Relaxed structures: Fm-3m Ag(111) on R-3m MgCN2(01-12)

14 cells of Ag(111) on 6 of MgCN2(01-12), with [1-21] along [01-1-1]; the film is strained by +1.3% and −3.7% in the plane and +1.1% along its normal. The learned potential PET-MAD placed the film on the substrate, for up to three pairs of terminations. DFT then relaxed up to 6 Å on each side of the interface, with the rest of the substrate held and the rest of the film rigid, and the same atoms of each slab alone.

The interface (Ag70C42Mg42N84), relaxed in r2SCAN+rVV10:
238
Lattice="0 5.0642 0 -19.4571 0 0 0 0 43.2" pbc="T T F"
N -17.837 2.479 7.394
N -14.594 2.479 7.394
N -11.352 2.479 7.394
N -8.109 2.479 7.394
N -4.866 2.479 7.394
N -1.623 2.479 7.394
C -17.836 1.314 7.72
C -14.593 1.314 7.72
C -11.35 1.314 7.72
C -8.107 1.314 7.72
C -4.864 1.314 7.72
C -1.621 1.314 7.72
Mg -16.216 3.781 7.834
Mg -12.973 3.781 7.834
Mg -9.73 3.781 7.834
Mg -6.487 3.781 7.834
Mg -3.244 3.781 7.834
Mg -0.001 3.781 7.834
N -17.836 0.133 8.088
N -14.593 0.133 8.088
N -11.351 0.133 8.088
N -8.108 0.133 8.088
N -4.865 0.133 8.088
N -1.622 0.133 8.088
N -16.215 3.556 9.966
N -12.973 3.556 9.966
N -9.73 3.556 9.966
N -6.487 3.556 9.966
N -3.244 3.556 9.966
N -0.001 3.556 9.966
Mg -17.837 4.945 10.329
Mg -14.594 4.945 10.329
Mg -11.351 4.945 10.329
Mg -8.108 4.945 10.329
Mg -4.866 4.945 10.329
Mg -1.623 4.945 10.329
C -16.215 2.411 10.38
C -12.973 2.411 10.38
C -9.73 2.411 10.38
C -6.487 2.411 10.38
C -3.244 2.411 10.38
C -0.001 2.411 10.38
N -16.215 1.263 10.792
N -12.972 1.263 10.792
N -9.729 1.263 10.792
N -6.486 1.263 10.792
N -3.244 1.263 10.792
N -0.001 1.263 10.792
N -17.836 4.582 12.511
N -14.593 4.582 12.511
N -11.35 4.582 12.511
N -8.107 4.582 12.511
N -4.864 4.582 12.511
N -1.621 4.582 12.511
Mg -16.214 0.911 12.964
Mg -12.971 0.911 12.964
Mg -9.729 0.911 12.964
Mg -6.486 0.911 12.964
Mg -3.243 0.911 12.964
Mg 0 0.911 12.964
C -17.836 3.443 12.964
C -14.593 3.443 12.964
C -11.35 3.443 12.964
C -8.107 3.443 12.964
C -4.864 3.443 12.964
C -1.621 3.443 12.964
N -17.836 2.304 13.417
N -14.593 2.304 13.417
N -11.35 2.304 13.417
N -8.107 2.304 13.417
N -4.864 2.304 13.417
N -1.621 2.304 13.417
N -16.214 0.556 15.121
N -12.971 0.556 15.121
N -9.729 0.556 15.121
N -6.486 0.556 15.121
N -3.243 0.556 15.121
N 0 0.556 15.121
Mg -17.836 1.949 15.574
Mg -14.593 1.949 15.574
Mg -11.35 1.949 15.574
Mg -8.107 1.949 15.574
Mg -4.864 1.949 15.574
Mg -1.621 1.949 15.574
C -16.214 4.481 15.574
C -12.971 4.481 15.574
C -9.729 4.481 15.574
C -6.486 4.481 15.574
C -3.243 4.481 15.574
C 0 4.481 15.574
N -16.214 3.343 16.027
N -12.971 3.343 16.027
N -9.729 3.343 16.027
N -6.486 3.343 16.027
N -3.243 3.343 16.027
N 0 3.343 16.027
N -17.836 1.594 17.73
N -14.593 1.594 17.73
N -11.35 1.594 17.73
N -8.107 1.594 17.73
N -4.864 1.594 17.73
N -1.621 1.594 17.73
C -17.836 0.456 18.183
C -14.593 0.456 18.183
C -11.35 0.456 18.183
C -8.107 0.456 18.183
C -4.864 0.456 18.183
C -1.621 0.456 18.183
Mg -16.214 2.988 18.183
Mg -12.971 2.988 18.183
Mg -9.729 2.988 18.183
Mg -6.486 2.988 18.183
Mg -3.243 2.988 18.183
Mg 0 2.988 18.183
N -17.836 4.381 18.636
N -14.593 4.381 18.636
N -11.35 4.381 18.636
N -8.107 4.381 18.636
N -4.864 4.381 18.636
N -1.621 4.381 18.636
N -16.214 2.645 20.361
N -12.97 2.648 20.363
N -6.487 2.649 20.363
N -3.244 2.645 20.361
N 0 2.644 20.36
N -9.729 2.65 20.363
C -16.216 1.498 20.783
C -12.974 1.501 20.785
C -9.729 1.503 20.787
C -6.484 1.502 20.786
C -3.241 1.498 20.784
C 0 1.497 20.782
Mg -17.836 4.032 20.8
Mg -14.593 4.035 20.803
Mg -11.35 4.038 20.807
Mg -8.107 4.039 20.808
Mg -4.864 4.035 20.804
Mg -1.621 4.032 20.8
N 0.001 0.35 21.203
N -16.218 0.351 21.204
N -12.977 0.354 21.207
N -9.729 0.357 21.209
N -6.481 0.355 21.207
N -3.238 0.352 21.204
N -17.836 3.751 23.026
N -14.593 3.755 23.031
N -11.35 3.762 23.036
N -8.107 3.763 23.037
N -4.864 3.756 23.032
N -1.621 3.752 23.027
Mg -16.222 0.081 23.357
Mg -12.98 0.085 23.362
Mg -9.73 0.089 23.366
Mg -6.479 0.086 23.363
Mg -3.235 0.081 23.358
Mg 0.001 0.08 23.355
C -17.841 2.578 23.392
C -14.607 2.579 23.393
C -11.36 2.583 23.392
C -8.101 2.584 23.392
C -4.85 2.58 23.393
C -1.613 2.578 23.392
N -11.368 1.42 23.746
N -8.095 1.42 23.744
N -17.846 1.414 23.75
N -14.62 1.416 23.751
N -4.837 1.417 23.751
N -1.607 1.415 23.75
Ag -18.008 1.353 26.302
Ag -15.211 1.371 26.312
Ag -12.433 1.395 26.341
Ag -6.919 1.399 26.349
Ag -4.147 1.377 26.316
Ag -1.354 1.356 26.303
Ag -9.675 1.407 26.368
Ag -19.408 3.905 26.387
Ag -16.615 3.913 26.386
Ag -13.831 3.933 26.38
Ag -5.525 3.938 26.378
Ag -2.743 3.917 26.384
Ag -11.059 3.952 26.373
Ag -8.294 3.953 26.373
Ag -19.407 2.255 28.692
Ag -16.628 2.26 28.695
Ag -13.85 2.275 28.707
Ag -11.07 2.289 28.723
Ag -8.287 2.29 28.725
Ag -5.506 2.278 28.711
Ag -2.728 2.263 28.697
Ag -18.018 4.808 28.724
Ag -15.24 4.815 28.724
Ag -12.46 4.823 28.728
Ag -9.678 4.826 28.731
Ag -6.896 4.824 28.729
Ag -4.116 4.817 28.725
Ag -1.338 4.809 28.724
Ag -19.407 0.657 31.081
Ag -16.628 0.657 31.081
Ag -13.848 0.657 31.081
Ag -11.068 0.657 31.081
Ag -8.289 0.657 31.081
Ag -5.509 0.657 31.081
Ag -2.729 0.657 31.081
Ag -18.017 3.19 31.081
Ag -15.238 3.19 31.081
Ag -12.458 3.19 31.081
Ag -9.678 3.19 31.081
Ag -6.899 3.19 31.081
Ag -4.119 3.19 31.081
Ag -1.34 3.19 31.081
Ag -18.017 1.552 33.449
Ag -15.237 1.552 33.449
Ag -12.458 1.552 33.449
Ag -9.678 1.552 33.449
Ag -6.898 1.552 33.449
Ag -4.119 1.552 33.449
Ag -1.339 1.552 33.449
Ag -19.407 4.084 33.449
Ag -16.627 4.084 33.449
Ag -13.847 4.084 33.449
Ag -11.068 4.084 33.449
Ag -8.288 4.084 33.449
Ag -5.509 4.084 33.449
Ag -2.729 4.084 33.449
Ag -19.407 2.442 35.841
Ag -16.628 2.442 35.841
Ag -13.848 2.442 35.841
Ag -11.068 2.442 35.841
Ag -8.289 2.442 35.841
Ag -5.509 2.442 35.841
Ag -2.729 2.442 35.841
Ag -18.017 4.974 35.841
Ag -15.238 4.974 35.841
Ag -12.458 4.974 35.841
Ag -9.678 4.974 35.841
Ag -6.899 4.974 35.841
Ag -4.119 4.974 35.841
Ag -1.34 4.974 35.841

The strained slab of Fm-3m Ag(111) alone (Ag70), relaxed in r2SCAN+rVV10:
70
Lattice="0 5.0642 0 -19.4571 0 0 0 0 23.04" pbc="T T F"
Ag -18.018 1.368 6.761
Ag -15.238 1.369 6.76
Ag -12.46 1.368 6.761
Ag -9.68 1.369 6.761
Ag -6.899 1.367 6.761
Ag -4.119 1.367 6.761
Ag -1.341 1.369 6.761
Ag -19.407 3.9 6.761
Ag -16.627 3.9 6.76
Ag -13.848 3.9 6.761
Ag -11.069 3.898 6.761
Ag -8.29 3.897 6.76
Ag -5.51 3.899 6.76
Ag -2.728 3.9 6.76
Ag -19.407 2.259 9.15
Ag -13.847 2.26 9.15
Ag -8.289 2.26 9.149
Ag -2.731 2.26 9.15
Ag -15.237 4.792 9.15
Ag -1.338 4.792 9.15
Ag -16.627 2.259 9.15
Ag -11.068 2.259 9.15
Ag -5.509 2.26 9.15
Ag -18.016 4.792 9.151
Ag -12.458 4.791 9.151
Ag -9.679 4.792 9.15
Ag -6.898 4.792 9.151
Ag -4.117 4.791 9.15
Ag -19.407 0.625 11.52
Ag -16.628 0.625 11.52
Ag -13.848 0.625 11.52
Ag -11.068 0.625 11.52
Ag -8.289 0.625 11.52
Ag -5.509 0.625 11.52
Ag -2.73 0.625 11.52
Ag -18.017 3.157 11.52
Ag -15.238 3.157 11.52
Ag -12.458 3.157 11.52
Ag -9.679 3.157 11.52
Ag -6.899 3.157 11.52
Ag -4.119 3.157 11.52
Ag -1.34 3.157 11.52
Ag -18.017 1.519 13.888
Ag -15.237 1.519 13.888
Ag -12.458 1.519 13.888
Ag -9.678 1.519 13.888
Ag -6.898 1.519 13.888
Ag -4.119 1.519 13.888
Ag -1.339 1.519 13.888
Ag -19.407 4.051 13.888
Ag -16.627 4.051 13.888
Ag -13.847 4.051 13.888
Ag -11.068 4.051 13.888
Ag -8.288 4.051 13.888
Ag -5.509 4.051 13.888
Ag -2.729 4.051 13.888
Ag -19.407 2.409 16.28
Ag -16.628 2.409 16.28
Ag -13.848 2.409 16.28
Ag -11.068 2.409 16.28
Ag -8.289 2.409 16.28
Ag -5.509 2.409 16.28
Ag -2.73 2.409 16.28
Ag -18.017 4.941 16.28
Ag -15.238 4.941 16.28
Ag -12.458 4.941 16.28
Ag -9.679 4.941 16.28
Ag -6.899 4.941 16.28
Ag -4.119 4.941 16.28
Ag -1.34 4.941 16.28
